Relaxed point defects in BaCaSi (Pnma)

Each is one defect in a periodic cell, named by the atoms that it adds and removes. Nearby atoms may have rearranged, and its site needn't be the most stable one. Unless it was free, the lattice is the bulk crystal's, which may come from another functional.

Si in place of one Ba atom (Ba15Ca16Si17, charge -3, atomic moments summing to 0.3 μB), loosely relaxed in r2SCAN:
48
Lattice="-8.5739 0 9.1151 -8.5739 0 -9.1151 -8.5739 -10.1513 0" pbc="T T T"
Ca -14.011 -6.408 -8.488
Si -16.187 -7.599 -6.975
Ca -9.235 -0.037 -6.313
Ba -12.477 -3.705 -6.106
Si -15.065 -6.222 -5.385
Si -6.635 -1.421 -5.414
Ca -15.895 -8.808 -4.028
Ca -7.465 -4.021 -3.763
Ca -15.933 -3.777 -3.83
Si -19.012 -8.866 -3.619
Si -10.496 -4.041 -3.43
Ba -12.976 -1.303 -2.98
Ba -4.536 -1.344 -2.88
Ba -12.998 -6.356 -2.751
Ba -8.894 -1.312 -2.041
Ba -17.374 -6.356 -1.669
Si -23.124 -8.941 -1.253
Ba -8.73 -6.712 -1.127
Si -14.805 -8.937 -0.992
Si -6.15 -3.91 -0.979
Si -14.849 -3.756 -0.886
Ca -20.188 -8.906 -0.716
Ca -11.712 -8.951 -0.587
Ca -11.703 -3.816 -0.617
Ca -14.274 -6.369 0.722
Ca -5.619 -1.375 0.657
Ca -14.21 -1.136 0.712
Si -2.562 -1.369 0.85
Si -11.012 -1.275 0.932
Si -19.525 -6.391 0.997
Si -11.322 -6.347 1.006
Ba -17.017 -8.997 1.547
Ba -8.324 -3.984 1.588
Ba -17.032 -3.779 1.819
Ba -12.725 -3.81 2.931
Ba -21.303 -8.903 2.96
Ba -12.774 -8.946 2.997
Si -15.377 -6.426 3.578
Si -6.737 -1.315 3.571
Ca -9.817 -6.512 3.707
Ca -9.83 -1.354 3.853
Ca -18.416 -6.47 3.992
Ca -15.999 -8.937 5.211
Si -10.434 -3.884 5.477
Si -19.082 -9.01 5.583
Ba -13.077 -6.418 6.063
Ba -8.806 -1.232 7.565
Ca -11.654 -3.897 8.384

Si in place of one Ca atom (Ba16Ca15Si17, charge +2), relaxed in r2SCAN:
48
Lattice="-8.5739 0 9.1151 -8.5739 0 -9.1151 -8.5739 -10.1513 0" pbc="T T T"
Ca -14.072 -6.383 -8.451
Ba -17.018 -8.9 -7.752
Ba -12.567 -3.856 -6.136
Si -15.421 -6.771 -5.371
Si -6.853 -0.856 -5.395
Ca -9.809 -1.288 -5.294
Si -16.305 -8.885 -4.51
Ca -15.958 -3.849 -3.846
Ca -7.402 -3.798 -3.837
Si -18.672 -8.888 -3.74
Si -10.419 -3.803 -3.604
Ba -13.068 -1.357 -2.916
Ba -13.177 -6.572 -2.849
Ba -4.592 -1.089 -2.848
Ba -17.169 -6.551 -1.721
Ba -8.595 -1.059 -1.716
Ba -8.82 -6.293 -1.641
Si -23.186 -8.887 -1.026
Si -14.717 -3.819 -0.97
Si -6.148 -3.812 -0.973
Si -14.631 -8.896 -0.68
Ca -11.629 -3.795 -0.738
Ca -20.166 -8.891 -0.643
Ca -11.6 -8.902 -0.576
Ca -14.067 -1.244 0.665
Ca -14.035 -6.295 0.793
Ca -5.466 -1.349 0.8
Si -19.543 -6.364 0.97
Si -10.96 -6.306 0.986
Si -10.977 -1.268 0.972
Si -2.388 -1.338 0.995
Ba -17.005 -3.934 1.561
Ba -8.451 -3.705 1.556
Ba -16.921 -8.892 1.724
Ba -21.246 -8.892 3.009
Ba -12.681 -8.893 2.984
Ba -12.577 -3.771 2.964
Si -15.271 -6.295 3.651
Si -6.694 -1.332 3.66
Ca -9.815 -6.34 3.814
Ca -18.372 -6.365 3.918
Ca -9.801 -1.262 3.92
Ca -15.924 -8.888 5.323
Si -10.426 -3.83 5.507
Si -19.022 -8.9 5.61
Ba -13.067 -6.269 6.192
Ba -8.811 -1.352 7.475
Ca -11.621 -3.837 8.394

Si in place of one Ca atom (Ba16Ca15Si17, charge -2), relaxed in r2SCAN:
48
Lattice="-8.5739 0 9.1151 -8.5739 0 -9.1151 -8.5739 -10.1513 0" pbc="T T T"
Ca -14.064 -6.298 -8.392
Ba -16.801 -8.758 -6.954
Ba -12.664 -3.826 -6.119
Si -15.386 -6.014 -5.636
Ca -9.827 -1.245 -5.255
Si -6.668 -1.175 -5.207
Ca -7.361 -3.837 -3.797
Ca -15.977 -3.724 -3.82
Si -15.185 -9.285 -3.732
Si -19.422 -8.881 -3.646
Si -10.416 -3.795 -3.608
Ba -13.229 -6.636 -3.098
Ba -4.319 -1.314 -2.85
Ba -13.077 -1.234 -2.931
Ba -17.125 -6.885 -2.218
Ba -8.74 -1.044 -1.874
Ba -8.793 -6.397 -1.511
Si -14.694 -9.031 -1.059
Si -6.077 -3.826 -0.992
Si -14.751 -3.772 -0.912
Si -23.43 -8.862 -0.804
Ca -11.669 -3.817 -0.769
Ca -20.309 -8.858 -0.602
Ca -11.555 -8.874 -0.627
Ca -14.122 -6.368 0.586
Ca -5.469 -1.345 0.682
Ca -14.118 -1.242 0.738
Si -11.061 -6.31 0.943
Si -19.521 -6.373 0.991
Si -11.022 -1.256 0.959
Si -2.398 -1.324 0.991
Ba -8.363 -3.7 1.496
Ba -16.993 -8.883 1.606
Ba -17.038 -3.981 1.578
Ba -12.72 -8.88 2.872
Ba -12.72 -3.767 2.893
Ba -21.291 -8.921 3.093
Si -15.299 -6.331 3.563
Si -6.707 -1.216 3.57
Ca -9.93 -6.19 3.77
Ca -18.372 -6.366 3.931
Ca -9.784 -1.275 3.861
Ca -15.884 -8.873 5.266
Si -10.474 -3.782 5.469
Si -18.937 -8.893 5.571
Ba -13.09 -6.358 6.18
Ba -8.755 -1.189 7.621
Ca -11.53 -3.911 8.39

Si in place of one Ca atom (Ba16Ca15Si17, charge -1, atomic moments summing to 0.3 μB), relaxed in r2SCAN:
48
Lattice="-8.5739 0 9.1151 -8.5739 0 -9.1151 -8.5739 -10.1513 0" pbc="T T T"
Ca -14.065 -6.319 -8.408
Ba -16.838 -8.793 -7.079
Ba -12.671 -3.833 -6.14
Si -15.364 -6.133 -5.584
Ca -9.875 -1.25 -5.264
Si -6.739 -1.077 -5.147
Ca -7.368 -3.832 -3.797
Ca -15.967 -3.738 -3.825
Si -15.034 -9.203 -3.716
Si -19.361 -8.88 -3.632
Si -10.429 -3.805 -3.62
Ba -13.176 -6.565 -3.068
Ba -4.301 -1.329 -2.87
Ba -13.09 -1.241 -2.927
Ba -17.226 -6.73 -2.055
Ba -8.718 -1.041 -1.907
Ba -8.798 -6.389 -1.529
Si -14.761 -8.994 -1.152
Si -6.092 -3.828 -0.983
Si -14.758 -3.781 -0.913
Si -23.408 -8.882 -0.831
Ca -11.659 -3.809 -0.763
Ca -11.576 -8.875 -0.658
Ca -20.302 -8.881 -0.611
Ca -14.124 -6.361 0.596
Ca -5.492 -1.33 0.665
Ca -14.109 -1.249 0.743
Si -19.509 -6.374 0.973
Si -11.061 -6.329 0.956
Si -11.018 -1.275 0.969
Si -2.422 -1.301 0.975
Ba -8.378 -3.728 1.525
Ba -16.999 -8.912 1.61
Ba -17.041 -3.969 1.594
Ba -12.706 -8.88 2.888
Ba -12.678 -3.798 2.895
Ba -21.282 -8.888 3.088
Si -15.29 -6.325 3.553
Si -6.707 -1.237 3.559
Ca -9.888 -6.266 3.806
Ca -18.36 -6.367 3.923
Ca -9.785 -1.274 3.872
Ca -15.893 -8.879 5.259
Si -10.463 -3.814 5.479
Si -18.935 -8.898 5.569
Ba -13.1 -6.36 6.18
Ba -8.756 -1.203 7.608
Ca -11.56 -3.898 8.402

Si in place of one Ca atom (Ba16Ca15Si17, charge -3, atomic moments summing to 0.3 μB), loosely relaxed in r2SCAN:
48
Lattice="-8.5739 0 9.1151 -8.5739 0 -9.1151 -8.5739 -10.1513 0" pbc="T T T"
Ca -14.077 -6.313 -8.396
Ba -16.744 -8.758 -6.75
Ba -12.691 -3.846 -6.14
Si -15.396 -5.946 -5.66
Ca -9.836 -1.312 -5.303
Si -6.651 -1.236 -5.222
Ca -7.365 -3.859 -3.79
Ca -15.994 -3.697 -3.819
Si -15.128 -9.387 -3.69
Si -19.394 -8.887 -3.687
Si -10.436 -3.812 -3.624
Ba -13.263 -6.652 -3.124
Ba -13.069 -1.239 -2.954
Ba -4.329 -1.321 -2.784
Ba -17.102 -6.91 -2.255
Ba -8.687 -1.024 -1.952
Ba -8.784 -6.425 -1.477
Si -14.7 -9.002 -1.016
Si -6.083 -3.838 -0.979
Si -14.747 -3.771 -0.939
Si -23.408 -8.86 -0.827
Ca -11.667 -3.817 -0.779
Ca -20.285 -8.864 -0.613
Ca -11.583 -8.867 -0.627
Ca -14.116 -6.359 0.608
Ca -5.491 -1.325 0.687
Ca -14.133 -1.234 0.716
Si -11.068 -6.293 0.937
Si -19.53 -6.376 0.998
Si -2.436 -1.342 0.978
Si -11.032 -1.25 0.961
Ba -8.378 -3.662 1.469
Ba -16.945 -8.887 1.593
Ba -17.026 -3.991 1.561
Ba -12.716 -8.876 2.837
Ba -12.769 -3.725 2.9
Ba -21.29 -8.932 3.115
Si -15.297 -6.324 3.573
Si -6.71 -1.199 3.579
Ca -9.948 -6.125 3.738
Ca -18.374 -6.374 3.94
Ca -9.786 -1.262 3.875
Ca -15.875 -8.865 5.268
Si -10.489 -3.762 5.476
Si -18.937 -8.888 5.583
Ba -13.079 -6.361 6.172
Ba -8.75 -1.151 7.665
Ca -11.538 -3.92 8.389

Ba in place of one Si atom (Ba17Ca16Si15, charge +2, atomic moments summing to 0.7 μB), loosely relaxed in r2SCAN:
48
Lattice="-8.5739 0 9.1151 -8.5739 0 -9.1151 -8.5739 -10.1513 0" pbc="T T T"
Ca -14.061 -6.291 -8.436
Ba -16.949 -8.844 -7.772
Ba -12.58 -3.876 -6.08
Si -15.275 -6.247 -5.658
Si -6.705 -1.317 -5.574
Ca -9.761 -1.27 -5.304
Ca -16 -8.824 -4.51
Ca -15.916 -3.837 -3.893
Ca -7.329 -3.785 -3.884
Si -18.82 -8.901 -3.497
Si -10.492 -3.898 -3.546
Ba -4.361 -1.393 -3.081
Ba -13.035 -6.329 -2.993
Ba -13.12 -1.271 -2.895
Ba -9.182 -1.621 -1.712
Ba -8.814 -6.301 -1.641
Ba -17.51 -6.184 -1.635
Ba -15.502 -9.326 -1.375
Si -23.207 -8.852 -0.993
Si -14.762 -3.857 -0.975
Si -6.163 -3.615 -1.009
Ca -11.549 -8.858 -0.686
Ca -20.112 -8.863 -0.631
Ca -11.757 -3.88 -0.609
Ca -14.063 -1.25 0.721
Ca -14.095 -6.331 0.83
Si -11.012 -6.366 0.989
Si -19.591 -6.295 1.033
Ca -5.433 -1.43 1.008
Si -2.423 -1.22 0.983
Si -11.028 -1.305 1.05
Ba -16.904 -3.85 1.613
Ba -8.348 -3.718 1.577
Ba -17.017 -8.93 1.83
Ba -21.201 -8.868 2.988
Ba -12.618 -3.838 2.971
Ba -12.577 -8.861 3.072
Si -15.257 -6.327 3.672
Si -6.706 -1.271 3.716
Ca -9.761 -6.306 3.82
Ca -18.325 -6.343 3.89
Ca -9.756 -1.297 3.911
Ca -15.902 -8.869 5.324
Si -18.978 -8.89 5.555
Si -10.446 -3.804 5.564
Ba -13.074 -6.331 6.22
Ba -8.752 -1.323 7.487
Ca -11.672 -3.749 8.493

Ba in place of one Si atom (Ba17Ca16Si15, charge +4, atomic moments summing to 0.6 μB), relaxed in r2SCAN:
48
Lattice="-8.5739 0 9.1151 -8.5739 0 -9.1151 -8.5739 -10.1513 0" pbc="T T T"
Ca -14.054 -6.291 -8.446
Ba -16.921 -8.838 -7.753
Ba -12.544 -3.929 -6.091
Si -15.269 -6.246 -5.662
Si -6.7 -1.283 -5.554
Ca -9.768 -1.251 -5.313
Ca -15.993 -8.808 -4.44
Ca -15.894 -3.822 -3.943
Ca -7.324 -3.772 -3.893
Si -18.793 -8.901 -3.455
Si -10.527 -3.902 -3.55
Ba -4.321 -1.412 -3.084
Ba -13.027 -6.298 -3.003
Ba -13.128 -1.273 -2.922
Ba -9.251 -1.682 -1.77
Ba -17.519 -6.117 -1.707
Ba -8.805 -6.293 -1.618
Ba -15.55 -9.558 -1.194
Si -23.215 -8.842 -0.993
Si -14.784 -3.865 -1.002
Si -6.168 -3.549 -1.012
Ca -11.5 -8.89 -0.724
Ca -20.159 -8.865 -0.647
Ca -11.784 -3.898 -0.612
Ca -14.054 -1.248 0.705
Ca -14.105 -6.274 0.862
Si -11.057 -6.407 0.96
Si -19.531 -6.318 1.008
Si -11 -1.293 1.029
Si -2.396 -1.214 0.962
Ca -5.337 -1.534 1.062
Ba -16.896 -3.838 1.619
Ba -8.366 -3.719 1.565
Ba -17.196 -8.857 2.02
Ba -21.219 -8.876 2.968
Ba -12.614 -3.831 2.969
Ba -12.57 -8.845 3.095
Si -6.708 -1.22 3.645
Si -15.257 -6.314 3.665
Ca -9.765 -6.313 3.792
Ca -18.326 -6.287 3.931
Ca -9.776 -1.335 3.916
Ca -15.878 -8.843 5.345
Si -18.954 -8.883 5.504
Si -10.448 -3.811 5.541
Ba -13.067 -6.317 6.206
Ba -8.729 -1.316 7.475
Ca -11.654 -3.739 8.475

Ba in place of one Si atom (Ba17Ca16Si15, charge +3, atomic moments summing to 0.9 μB), relaxed in r2SCAN:
48
Lattice="-8.5739 0 9.1151 -8.5739 0 -9.1151 -8.5739 -10.1513 0" pbc="T T T"
Ca -14.055 -6.299 -8.434
Ba -16.941 -8.842 -7.775
Ba -12.578 -3.865 -6.101
Si -15.275 -6.245 -5.662
Si -6.698 -1.296 -5.56
Ca -9.762 -1.253 -5.291
Ca -16 -8.803 -4.494
Ca -15.908 -3.84 -3.903
Ca -7.329 -3.789 -3.897
Si -10.493 -3.895 -3.553
Si -18.796 -8.898 -3.474
Ba -4.343 -1.411 -3.075
Ba -13.008 -6.284 -3.022
Ba -13.116 -1.276 -2.896
Ba -17.533 -6.155 -1.661
Ba -9.162 -1.64 -1.712
Ba -8.798 -6.309 -1.633
Ba -15.544 -9.298 -1.319
Si -23.209 -8.861 -0.995
Si -14.773 -3.878 -0.977
Si -6.171 -3.621 -1.017
Ca -11.522 -8.891 -0.708
Ca -20.131 -8.877 -0.645
Ca -11.76 -3.879 -0.612
Ca -14.059 -1.265 0.715
Ca -14.089 -6.25 0.886
Si -11.045 -6.401 0.967
Si -19.573 -6.306 1.02
Ca -5.468 -1.445 1.011
Si -11.015 -1.307 1.048
Si -2.449 -1.211 0.983
Ba -16.913 -3.84 1.626
Ba -8.348 -3.736 1.578
Ba -17.025 -8.934 1.834
Ba -21.183 -8.875 2.958
Ba -12.602 -3.814 2.987
Ba -12.575 -8.872 3.105
Si -15.26 -6.336 3.669
Si -6.71 -1.269 3.716
Ca -9.767 -6.315 3.817
Ca -18.325 -6.344 3.878
Ca -9.754 -1.31 3.917
Ca -15.901 -8.876 5.323
Si -18.98 -8.887 5.539
Si -10.448 -3.812 5.57
Ba -13.078 -6.334 6.223
Ba -8.745 -1.327 7.484
Ca -11.684 -3.742 8.492

Ba in place of one Si atom (Ba17Ca16Si15, charge +1, atomic moments summing to 1 μB), loosely relaxed in r2SCAN:
48
Lattice="-8.5739 0 9.1151 -8.5739 0 -9.1151 -8.5739 -10.1513 0" pbc="T T T"
Ca -14.058 -6.301 -8.444
Ba -16.965 -8.853 -7.752
Ba -12.585 -3.875 -6.083
Si -15.293 -6.267 -5.681
Si -6.701 -1.319 -5.584
Ca -9.759 -1.27 -5.31
Ca -15.985 -8.832 -4.429
Ca -15.912 -3.848 -3.892
Ca -7.317 -3.789 -3.886
Si -18.847 -8.9 -3.524
Si -10.47 -3.876 -3.548
Ba -4.373 -1.391 -3.06
Ba -13.071 -6.317 -2.995
Ba -13.102 -1.29 -2.909
Ba -9.144 -1.596 -1.7
Ba -8.807 -6.297 -1.622
Ba -17.525 -6.187 -1.638
Ba -15.635 -9.216 -1.208
Si -23.206 -8.861 -0.993
Si -14.741 -3.817 -1.001
Si -6.146 -3.663 -0.997
Ca -11.567 -8.871 -0.676
Ca -20.11 -8.877 -0.642
Ca -11.743 -3.883 -0.629
Ca -14.059 -1.258 0.707
Ca -14.092 -6.334 0.796
Si -10.994 -6.361 0.984
Si -19.591 -6.307 1.032
Ca -5.422 -1.384 0.965
Si -11.021 -1.305 1.034
Si -2.392 -1.257 0.982
Ba -16.892 -3.884 1.582
Ba -8.331 -3.714 1.566
Ba -17.041 -8.896 1.888
Ba -21.182 -8.874 2.959
Ba -12.575 -8.864 3.047
Ba -12.613 -3.838 2.966
Si -15.258 -6.324 3.672
Si -6.702 -1.284 3.701
Ca -9.765 -6.322 3.816
Ca -18.34 -6.324 3.906
Ca -9.771 -1.303 3.912
Ca -15.892 -8.88 5.332
Si -18.964 -8.89 5.541
Si -10.448 -3.804 5.56
Ba -13.059 -6.336 6.205
Ba -8.759 -1.33 7.494
Ca -11.675 -3.747 8.482

Ba in place of one Si atom (Ba17Ca16Si15, charge +5, atomic moments summing to 0.2 μB), relaxed in r2SCAN:
48
Lattice="-8.5739 0 9.1151 -8.5739 0 -9.1151 -8.5739 -10.1513 0" pbc="T T T"
Ca -14.049 -6.284 -8.423
Ba -17.003 -8.804 -7.881
Ba -12.56 -3.871 -6.08
Si -15.258 -6.182 -5.646
Si -6.654 -1.217 -5.346
Ca -9.761 -1.251 -5.243
Ca -16.17 -8.701 -4.695
Ca -15.9 -3.808 -3.899
Ca -7.335 -3.774 -3.852
Si -10.52 -3.876 -3.525
Si -18.795 -8.918 -3.401
Ba -12.999 -6.211 -2.996
Ba -13.163 -1.256 -2.874
Ba -15.174 -9.934 -1.99
Ba -17.497 -6.191 -1.65
Ba -8.855 -6.267 -1.63
Ba -9.315 -1.645 -1.646
Si -23.234 -8.826 -0.998
Si -6.157 -3.45 -1.026
Si -14.802 -3.853 -0.942
Ca -20.205 -8.851 -0.593
Ca -11.504 -8.895 -0.628
Ca -11.815 -3.867 -0.566
Ca -14.112 -6.304 0.833
Ca -14.105 -1.23 0.796
Si -11.07 -6.389 0.983
Si -19.556 -6.306 1.037
Si -2.385 -1.215 1.014
Ca -5.363 -1.433 1.051
Si -11.068 -1.29 1.094
Ba -8.342 -3.724 1.579
Ba -16.918 -3.854 1.671
Ba -17.044 -8.876 1.766
Ba -21.189 -8.861 2.97
Ba -12.639 -3.856 2.96
Ba -12.549 -8.843 3.184
Si -15.292 -6.352 3.648
Si -6.727 -1.206 3.664
Ca -9.794 -6.264 3.808
Ca -18.356 -6.332 3.899
Ca -9.74 -1.309 3.875
Ca -15.953 -8.852 5.333
Si -10.398 -3.852 5.544
Si -19.065 -8.894 5.611
Ba -12.626 -1.61 5.949
Ba -13.095 -6.324 6.24
Ba -8.718 -1.351 7.519
Ca -11.646 -3.761 8.542

Ca in place of one Si atom (Ba16Ca17Si15, charge +2, atomic moments summing to 0.5 μB), loosely relaxed in r2SCAN:
48
Lattice="-8.5739 0 9.1151 -8.5739 0 -9.1151 -8.5739 -10.1513 0" pbc="T T T"
Ca -14.067 -6.323 -8.426
Ba -16.919 -8.868 -7.708
Ba -12.586 -3.867 -6.103
Si -15.291 -6.28 -5.621
Si -6.725 -1.308 -5.573
Ca -9.797 -1.279 -5.312
Ca -16.044 -8.85 -4.391
Ca -15.922 -3.836 -3.902
Ca -7.345 -3.797 -3.894
Si -10.467 -3.849 -3.556
Si -18.914 -8.889 -3.52
Ba -12.992 -6.251 -2.985
Ba -4.374 -1.422 -3.036
Ba -13.116 -1.257 -2.92
Ba -17.532 -6.171 -1.672
Ba -9.017 -1.494 -1.696
Ba -8.777 -6.291 -1.636
Ca -15.107 -9.05 -1.189
Si -23.252 -8.872 -0.989
Si -14.744 -3.818 -0.988
Si -6.167 -3.741 -1.003
Ca -11.491 -8.901 -0.671
Ca -20.179 -8.879 -0.643
Ca -11.71 -3.816 -0.638
Ca -14.061 -1.261 0.71
Ca -14.097 -6.232 0.846
Si -11.029 -6.361 0.948
Ca -5.471 -1.472 0.95
Si -19.587 -6.333 1.023
Si -11.011 -1.289 1.021
Si -2.426 -1.27 0.965
Ba -16.918 -3.855 1.596
Ba -8.358 -3.743 1.583
Ba -16.967 -8.916 1.748
Ba -21.225 -8.878 3.024
Ba -12.639 -8.877 3.006
Ba -12.621 -3.81 2.969
Si -15.271 -6.333 3.659
Si -6.722 -1.277 3.686
Ca -9.802 -6.323 3.805
Ca -18.32 -6.345 3.873
Ca -9.765 -1.281 3.883
Ca -15.923 -8.882 5.311
Si -10.462 -3.794 5.537
Si -18.993 -8.884 5.555
Ba -13.103 -6.362 6.206
Ba -8.745 -1.343 7.473
Ca -11.682 -3.792 8.48

Ca in place of one Si atom (Ba16Ca17Si15, charge +4), loosely relaxed in r2SCAN:
48
Lattice="-8.5739 0 9.1151 -8.5739 0 -9.1151 -8.5739 -10.1513 0" pbc="T T T"
Ca -14.062 -6.343 -8.422
Ba -16.87 -8.893 -7.645
Ba -12.577 -3.893 -6.107
Si -15.288 -6.336 -5.575
Si -6.721 -1.3 -5.579
Ca -9.827 -1.27 -5.32
Ca -16.097 -8.891 -4.309
Ca -15.915 -3.854 -3.933
Ca -7.338 -3.784 -3.917
Si -18.991 -8.895 -3.552
Si -10.457 -3.802 -3.569
Ba -12.907 -6.172 -3.005
Ba -4.359 -1.449 -2.987
Ba -13.105 -1.25 -2.967
Ba -17.57 -6.155 -1.701
Ba -8.98 -1.454 -1.694
Ba -8.721 -6.26 -1.634
Ca -14.839 -8.851 -1.106
Si -23.28 -8.892 -0.993
Si -14.754 -3.874 -1.031
Si -6.184 -3.768 -1.001
Ca -20.207 -8.89 -0.661
Ca -11.26 -8.892 -0.702
Ca -11.676 -3.789 -0.65
Ca -14.059 -1.291 0.684
Si -11.03 -6.372 0.915
Ca -14.023 -6.052 0.923
Ca -5.482 -1.562 0.932
Si -2.477 -1.268 0.929
Si -19.567 -6.355 1.024
Si -11.001 -1.293 1.022
Ba -16.949 -3.839 1.586
Ba -8.403 -3.782 1.594
Ba -17.257 -8.906 1.929
Ba -21.286 -8.886 2.993
Ba -12.664 -8.888 2.956
Ba -12.601 -3.742 3.016
Si -15.298 -6.354 3.617
Si -6.743 -1.27 3.621
Ca -9.84 -6.36 3.803
Ca -18.345 -6.286 3.909
Ca -9.796 -1.347 3.915
Ca -15.933 -8.9 5.317
Si -19.014 -8.897 5.498
Si -10.467 -3.826 5.545
Ba -13.109 -6.379 6.172
Ba -8.722 -1.377 7.485
Ca -11.684 -3.835 8.464

Ca in place of one Si atom (Ba16Ca17Si15, charge -2), loosely relaxed in r2SCAN:
48
Lattice="-8.5739 0 9.1151 -8.5739 0 -9.1151 -8.5739 -10.1513 0" pbc="T T T"
Ca -14.068 -6.357 -8.43
Ba -16.93 -8.91 -7.728
Ba -12.605 -3.931 -6.074
Si -15.325 -6.289 -5.621
Si -6.774 -1.336 -5.617
Ca -9.819 -1.324 -5.35
Ca -16.075 -8.892 -4.356
Ca -15.906 -3.841 -3.89
Ca -7.352 -3.787 -3.878
Si -18.998 -8.897 -3.586
Si -10.453 -3.859 -3.554
Ba -4.502 -1.319 -2.999
Ba -13.028 -6.313 -2.863
Ba -13.081 -1.299 -2.95
Ba -17.537 -6.198 -1.699
Ba -9.038 -1.423 -1.694
Ba -8.764 -6.281 -1.616
Ca -15.051 -8.897 -1.129
Si -23.225 -8.889 -0.995
Si -6.156 -3.864 -0.992
Si -14.708 -3.757 -1.007
Ca -11.44 -8.92 -0.659
Ca -11.679 -3.811 -0.656
Ca -20.166 -8.867 -0.637
Ca -14.062 -1.254 0.716
Si -10.974 -6.324 0.946
Ca -14.05 -6.159 0.913
Ca -5.447 -1.483 0.901
Si -19.607 -6.322 1.006
Si -11.025 -1.296 1.034
Si -2.389 -1.335 0.959
Ba -16.926 -3.925 1.507
Ba -8.356 -3.747 1.548
Ba -16.958 -8.898 1.754
Ba -12.667 -8.905 2.939
Ba -12.609 -3.704 3.029
Ba -21.24 -8.827 3.116
Si -15.31 -6.314 3.687
Si -6.702 -1.286 3.686
Ca -9.829 -6.33 3.782
Ca -18.343 -6.353 3.889
Ca -9.765 -1.252 3.897
Ca -15.905 -8.881 5.304
Si -18.928 -8.898 5.538
Si -10.441 -3.791 5.526
Ba -13.085 -6.325 6.167
Ba -8.753 -1.345 7.488
Ca -11.68 -3.802 8.437

Ca in place of one Si atom (Ba16Ca17Si15, charge -4), relaxed in r2SCAN:
48
Lattice="-8.5739 0 9.1151 -8.5739 0 -9.1151 -8.5739 -10.1513 0" pbc="T T T"
Ca -14.045 -6.353 -8.43
Ba -16.908 -8.877 -7.707
Ba -12.635 -3.944 -6.044
Si -15.339 -6.305 -5.639
Si -6.806 -1.318 -5.642
Ca -9.85 -1.306 -5.355
Ca -16.114 -8.883 -4.297
Ca -15.924 -3.878 -3.873
Ca -7.36 -3.757 -3.877
Si -19.084 -8.886 -3.677
Si -10.427 -3.842 -3.582
Ba -13.067 -1.34 -2.977
Ba -4.526 -1.254 -2.949
Ba -13.071 -6.342 -2.844
Ba -17.484 -6.295 -1.651
Ba -8.727 -6.25 -1.618
Ba -8.945 -1.334 -1.649
Si -23.19 -8.875 -0.997
Ca -14.993 -8.817 -1.031
Si -6.137 -3.873 -0.996
Si -14.687 -3.701 -0.989
Ca -20.079 -8.88 -0.678
Ca -11.395 -8.884 -0.684
Ca -11.649 -3.783 -0.689
Ca -14.046 -1.237 0.692
Si -10.962 -6.289 0.941
Ca -14.006 -6.091 0.938
Ca -5.425 -1.512 0.9
Si -2.382 -1.341 0.914
Si -19.609 -6.335 1.038
Si -11.017 -1.302 1.037
Ba -16.933 -3.928 1.513
Ba -8.366 -3.772 1.533
Ba -16.96 -8.87 1.76
Ba -12.692 -8.899 2.879
Ba -12.602 -3.654 3.036
Ba -21.255 -8.812 3.099
Si -15.308 -6.287 3.696
Si -6.714 -1.306 3.679
Ca -9.852 -6.324 3.799
Ca -18.335 -6.349 3.899
Ca -9.753 -1.244 3.885
Ca -15.886 -8.883 5.309
Si -18.913 -8.887 5.522
Si -10.422 -3.806 5.528
Ba -13.056 -6.334 6.152
Ba -8.733 -1.346 7.49
Ca -11.663 -3.833 8.425

Ca in place of one Si atom (Ba16Ca17Si15, charge +3, atomic moments summing to 0.3 μB), loosely relaxed in r2SCAN:
48
Lattice="-8.5739 0 9.1151 -8.5739 0 -9.1151 -8.5739 -10.1513 0" pbc="T T T"
Ca -14.072 -6.342 -8.411
Ba -16.89 -8.891 -7.675
Ba -12.591 -3.864 -6.114
Si -15.287 -6.32 -5.563
Si -6.72 -1.302 -5.561
Ca -9.824 -1.285 -5.305
Ca -16.105 -8.882 -4.361
Ca -15.924 -3.836 -3.911
Ca -7.344 -3.799 -3.907
Si -10.457 -3.823 -3.564
Si -18.969 -8.887 -3.532
Ba -12.916 -6.161 -2.987
Ba -4.348 -1.465 -2.982
Ba -13.125 -1.248 -2.941
Ba -17.535 -6.178 -1.657
Ba -8.952 -1.44 -1.679
Ba -8.735 -6.276 -1.635
Ca -14.907 -8.903 -1.199
Si -23.279 -8.885 -0.99
Si -14.746 -3.802 -1.005
Si -6.182 -3.806 -1.001
Ca -20.206 -8.888 -0.652
Ca -11.302 -8.891 -0.672
Ca -11.689 -3.778 -0.635
Ca -14.057 -1.277 0.701
Si -11.041 -6.365 0.933
Ca -14.089 -6.104 0.869
Ca -5.529 -1.536 0.911
Si -2.477 -1.265 0.95
Si -19.586 -6.352 1.027
Si -10.999 -1.28 1.023
Ba -16.942 -3.841 1.596
Ba -8.39 -3.786 1.596
Ba -17.041 -8.921 1.709
Ba -21.241 -8.884 3.006
Ba -12.645 -8.892 2.989
Ba -12.616 -3.776 3
Si -15.29 -6.359 3.635
Si -6.74 -1.275 3.657
Ca -9.831 -6.339 3.812
Ca -18.335 -6.335 3.87
Ca -9.779 -1.303 3.886
Ca -15.955 -8.899 5.304
Si -19.04 -8.893 5.54
Si -10.468 -3.81 5.549
Ba -13.121 -6.376 6.197
Ba -8.724 -1.369 7.482
Ca -11.693 -3.831 8.49
